Relaxed structures: Pm-3m BaSnO3(110) on Pnma La2TiO5(100)

2 cells of BaSnO3(110) on 1 of La2TiO5(100), with [001] along [010]; the film is strained by −2.4% and −5.0% in the plane and +2.5% along its normal. The learned potential PET-MAD placed the film on the substrate, for up to three pairs of terminations. DFT then relaxed up to 6 Å on each side of the interface, with the rest of the substrate held and the rest of the film rigid, and the same atoms of each slab alone.

The interface (14 Ba, 16 La, 82 O, 14 Sn and 8 Ti atoms), relaxed in r2SCAN+rVV10:
134
Lattice="3.9194 0 0 0 11.378 0 0 0 56" pbc="T T F"
O 1.032 2.656 7.003
O 2.152 6.862 7.005
La 1.006 8.632 7.706
La 1.021 4.947 7.856
Ti 1.013 1.663 8.42
O 1.003 11.027 8.623
O 2.96 1.522 9.006
O 2.921 8.739 9.006
O 2.931 5.195 9.25
O 0.915 7.019 9.467
O 0.998 3.172 9.567
Ti 2.892 6.992 9.841
La 2.953 10.841 10.254
La 2.953 3.267 10.857
O 2.911 7.204 11.587
O 0.986 10.202 11.717
O 2.939 1.163 11.971
O 0.98 3.755 12.287
La 0.98 8.131 12.931
La 0.98 0.696 13.373
Ti 0.98 4.234 14.006
O 2.939 8.293 14.287
O 0.98 6.08 14.374
O 2.939 4.272 14.493
O 0.98 9.961 14.763
O 2.939 0.391 14.882
O 0.98 2.604 14.968
Ti 2.939 9.923 15.249
La 2.939 6.385 15.883
La 2.939 2.442 16.324
O 2.939 9.444 16.968
O 0.98 6.853 17.285
O 2.939 4.526 17.469
O 0.98 1.934 17.785
La 0.98 8.936 18.429
La 0.98 4.993 18.871
Ti 0.98 1.455 19.504
O 2.939 8.774 19.785
O 0.98 10.988 19.872
O 2.939 1.417 19.991
O 0.98 7.106 20.261
O 2.939 5.298 20.38
O 0.98 3.085 20.466
Ti 2.939 7.144 20.747
La 2.939 10.682 21.381
La 2.939 3.247 21.822
O 2.939 7.623 22.466
O 0.981 10.168 22.758
O 2.93 1.16 22.974
O 1.007 3.991 23.18
La 0.955 8.136 23.972
La 0.954 0.62 24.355
Ti 1.048 4.272 24.922
O 3.058 4.325 25.429
O 1.067 6.112 25.416
O 2.898 8.279 25.492
O 1.12 2.59 25.701
O 0.909 9.954 25.666
O 2.91 0.327 25.915
Ti 2.565 9.947 26.413
La 2.966 6.327 26.827
La 3.126 2.463 27.17
O 2.157 9.798 28.165
O 1.713 4.214 28.285
O 1.4 7.019 28.381
O 1.457 1.377 28.467
Sn 1.651 8.469 29.76
Sn 1.555 2.841 29.883
O 3.52 2.836 29.857
Ba 3.589 11.335 29.877
Ba 3.613 5.636 30.041
O 3.611 8.487 30.026
O 1.621 9.953 31.27
O 1.614 1.416 31.4
O 1.587 4.239 31.389
O 1.654 7.068 31.367
Ba 3.588 8.51 32.805
Sn 1.619 11.335 32.839
O 3.579 11.328 32.845
Ba 3.567 2.795 32.877
O 3.582 5.639 32.852
Sn 1.623 5.668 32.882
O 1.62 1.39 34.346
O 1.62 4.234 34.346
O 1.62 7.079 34.346
O 1.62 9.923 34.346
Sn 1.62 2.812 35.841
O 3.58 2.812 35.841
Ba 3.58 5.657 35.841
Sn 1.62 8.501 35.841
O 3.58 8.501 35.841
Ba 3.58 11.346 35.841
O 1.62 1.39 37.335
O 1.62 4.234 37.335
O 1.62 7.079 37.335
O 1.62 9.923 37.335
Ba 3.58 2.812 38.83
Sn 1.62 5.657 38.83
O 3.58 5.657 38.83
Ba 3.58 8.501 38.83
Sn 1.62 11.346 38.83
O 3.58 11.346 38.83
O 1.62 1.39 40.325
O 1.62 4.234 40.325
O 1.62 7.079 40.325
O 1.62 9.923 40.325
Sn 1.62 2.812 41.819
O 3.58 2.812 41.819
Ba 3.58 5.657 41.819
Sn 1.62 8.501 41.819
O 3.58 8.501 41.819
Ba 3.58 11.346 41.819
O 1.62 1.39 43.313
O 1.62 4.234 43.313
O 1.62 7.079 43.313
O 1.62 9.923 43.313
Ba 3.579 2.833 44.76
Sn 1.62 5.654 44.821
O 3.58 5.654 44.806
Ba 3.579 8.522 44.76
Sn 1.62 11.343 44.821
O 3.58 11.343 44.806
O 1.62 1.487 46.178
O 1.62 7.176 46.178
O 1.619 4.289 46.392
O 1.619 9.978 46.392
Sn 1.621 2.746 47.751
Sn 1.621 8.435 47.751
Ba 3.58 0.083 47.974
O 3.58 3.182 48.023
Ba 3.58 5.772 47.974
O 3.58 8.871 48.023
O 1.62 1.262 49.015
O 1.62 6.952 49.015

The strained slab of Pm-3m BaSnO3(110) alone (14 Ba, 42 O and 14 Sn atoms), relaxed in r2SCAN+rVV10:
70
Lattice="3.9194 0 0 0 11.378 0 0 0 33.6" pbc="T T F"
O 1.627 1.288 6.618
O 1.627 6.977 6.618
Ba 3.586 0.083 7.633
O 3.586 3.174 7.643
Ba 3.586 5.772 7.633
O 3.586 8.863 7.643
Sn 1.627 2.752 7.89
Sn 1.627 8.441 7.89
O 1.627 4.293 9.242
O 1.627 9.982 9.242
O 1.627 1.486 9.454
O 1.627 7.175 9.454
Sn 1.627 5.658 10.808
O 3.586 5.659 10.838
Sn 1.627 11.347 10.808
O 3.586 11.348 10.839
Ba 3.586 2.839 10.861
Ba 3.586 8.528 10.861
O 1.627 1.396 12.316
O 1.627 4.241 12.316
O 1.627 7.085 12.316
O 1.627 9.93 12.316
Sn 1.627 2.818 13.811
O 3.586 2.818 13.811
Ba 3.586 5.663 13.811
Sn 1.627 8.507 13.811
O 3.586 8.507 13.811
Ba 3.586 11.352 13.811
O 1.627 1.396 15.305
O 1.627 4.241 15.305
O 1.627 7.085 15.305
O 1.627 9.93 15.305
Ba 3.586 2.818 16.8
Sn 1.627 5.663 16.8
O 3.586 5.663 16.8
Ba 3.586 8.507 16.8
Sn 1.627 11.352 16.8
O 3.586 11.352 16.8
O 1.627 1.396 18.294
O 1.627 4.241 18.294
O 1.627 7.085 18.294
O 1.627 9.93 18.294
Sn 1.627 2.818 19.789
O 3.586 2.818 19.789
Ba 3.586 5.663 19.789
Sn 1.627 8.507 19.789
O 3.586 8.507 19.789
Ba 3.586 11.352 19.789
O 1.627 1.396 21.283
O 1.627 4.241 21.283
O 1.627 7.085 21.283
O 1.627 9.93 21.283
Ba 3.586 2.84 22.73
Ba 3.586 8.529 22.73
Sn 1.627 5.66 22.791
O 3.587 5.66 22.776
Sn 1.627 11.35 22.791
O 3.587 11.349 22.776
O 1.627 1.493 24.148
O 1.627 7.182 24.148
O 1.626 4.296 24.361
O 1.626 9.985 24.361
Sn 1.627 2.752 25.721
Sn 1.627 8.441 25.721
Ba 3.587 0.089 25.944
Ba 3.587 5.778 25.944
O 3.587 3.188 25.992
O 3.587 8.877 25.992
O 1.626 1.269 26.984
O 1.626 6.958 26.984
